Relaxed surfaces of NaPtCu (Imma)

Miller indices refer to the conventional cell with roughly a = 5.1 Å, b = 5.4 Å, c = 7.2 Å. A slab's termination, or an adsorbate's site, needn't be the most stable one. Unless it was free, the lattice is the bulk crystal's, which may come from another functional.

A (011) slab (8 Cu, 8 Na and 8 Pt atoms), relaxed in RPBE:
24
Lattice="5.2269 0 0 0 9.1743 0 0 0 23.5776" pbc="T T F"
Pt 0 1.544 7.548
Na 2.613 9.159 7.832
Na 0 4.542 7.941
Cu 1.339 2.277 9.572
Cu 3.888 2.277 9.572
Pt 2.613 4.618 9.625
Pt 0 9.06 9.588
Cu 1.323 6.826 9.68
Cu 3.904 6.826 9.68
Na 0 4.535 11.242
Na 2.613 9.132 11.263
Pt 2.613 2.945 11.756
Pt 0 7.596 11.822
Na 0 1.409 12.315
Na 2.613 6.006 12.336
Cu 1.291 3.715 13.898
Cu 3.936 3.715 13.898
Pt 2.613 1.482 13.99
Pt 0 5.923 13.952
Cu 1.274 8.264 14.006
Cu 3.953 8.264 14.006
Na 2.613 5.999 15.637
Na 0 1.382 15.746
Pt 2.613 8.997 16.03

A (011) slab with H added as an adsorbate (8 Cu, 1 H, 8 Na and 8 Pt atoms), relaxed in RPBE with the first 15 atoms held:
25
Lattice="5.2269 0 0 0 9.1743 0 0 0 23.5776" pbc="T T F"
Pt 0 1.544 6.298
Na 2.613 9.159 6.582
Na 0 4.542 6.691
Cu 1.339 2.277 8.322
Cu 3.888 2.277 8.322
Pt 0 9.06 8.338
Pt 2.613 4.618 8.375
Cu 1.323 6.826 8.43
Cu 3.904 6.826 8.43
Na 0 4.535 9.992
Na 2.613 9.132 10.013
Pt 2.613 2.945 10.506
Pt 0 7.596 10.572
Na 0 1.409 11.065
Na 2.613 6.006 11.086
Cu 1.295 3.762 12.65
Cu 3.932 3.762 12.65
Pt 0 5.983 12.721
Cu 1.306 8.326 12.713
Cu 3.921 8.326 12.713
Pt 2.613 1.529 12.756
Na 2.613 6.101 14.44
Na 0 1.329 14.711
Pt 2.613 9.091 14.813
H 2.613 0.315 16.373

A (011) slab with H added as an adsorbate (8 Cu, 1 H, 8 Na and 8 Pt atoms), relaxed in RPBE with the first 15 atoms held:
25
Lattice="5.2269 0 0 0 9.1743 0 0 0 23.5776" pbc="T T F"
Pt 0 1.544 6.298
Na 2.613 9.159 6.582
Na 0 4.542 6.691
Cu 1.339 2.277 8.322
Cu 3.888 2.277 8.322
Pt 0 9.06 8.338
Pt 2.613 4.618 8.375
Cu 1.323 6.826 8.43
Cu 3.904 6.826 8.43
Na 0 4.535 9.992
Na 2.613 9.132 10.013
Pt 2.613 2.945 10.506
Pt 0 7.596 10.572
Na 0 1.409 11.065
Na 2.613 6.006 11.086
Pt 2.614 1.427 12.719
Cu 1.312 3.665 12.657
Cu 3.915 3.666 12.657
Pt 0 5.893 12.717
Cu 1.279 8.23 12.735
Cu 3.948 8.23 12.735
H 0 4.485 13.731
Na 2.613 5.989 14.387
Na 0 1.291 14.491
Pt 2.613 8.957 14.775

A (011) slab with OH added as an adsorbate (8 Cu, 1 H, 8 Na, 1 O and 8 Pt atoms), relaxed in RPBE with the first 15 atoms held:
26
Lattice="5.2269 0 0 0 9.1743 0 0 0 23.5776" pbc="T T F"
Pt 0 1.544 6.298
Na 2.613 9.159 6.582
Na 0 4.542 6.691
Cu 1.339 2.277 8.322
Cu 3.888 2.277 8.322
Pt 0 9.06 8.338
Pt 2.613 4.618 8.375
Cu 1.323 6.826 8.43
Cu 3.904 6.826 8.43
Na 0 4.535 9.992
Na 2.613 9.132 10.013
Pt 2.613 2.945 10.506
Pt 0 7.596 10.572
Na 0 1.409 11.065
Na 2.613 6.006 11.086
Cu 1.304 3.726 12.649
Cu 3.934 3.723 12.648
Pt 0 5.935 12.707
Cu 1.273 8.285 12.702
Cu 3.935 8.284 12.691
Pt 2.627 1.494 12.812
Na 5.22 1.297 14.52
Na 2.666 5.936 14.684
Pt 2.591 8.84 14.721
O 2.696 7.631 16.384
H 1.948 7.817 16.975

A (011) slab with OH added as an adsorbate (8 Cu, 1 H, 8 Na, 1 O and 8 Pt atoms), relaxed in RPBE with the first 15 atoms held:
26
Lattice="5.2269 0 0 0 9.1743 0 0 0 23.5776" pbc="T T F"
Pt 0 1.544 6.298
Na 2.613 9.159 6.582
Na 0 4.542 6.691
Cu 1.339 2.277 8.322
Cu 3.888 2.277 8.322
Pt 0 9.06 8.338
Pt 2.613 4.618 8.375
Cu 1.323 6.826 8.43
Cu 3.904 6.826 8.43
Na 0 4.535 9.992
Na 2.613 9.132 10.013
Pt 2.613 2.945 10.506
Pt 0 7.596 10.572
Na 0 1.409 11.065
Na 2.613 6.006 11.086
Cu 1.292 3.734 12.65
Cu 3.935 3.734 12.65
Pt 2.613 1.51 12.735
Pt 0 5.954 12.703
Cu 1.298 8.296 12.737
Cu 3.929 8.296 12.737
Na 2.613 6.058 14.4
Na 0 1.334 14.82
Pt 2.613 9.055 14.766
O 2.613 0.572 16.662
H 2.613 8.998 17.286
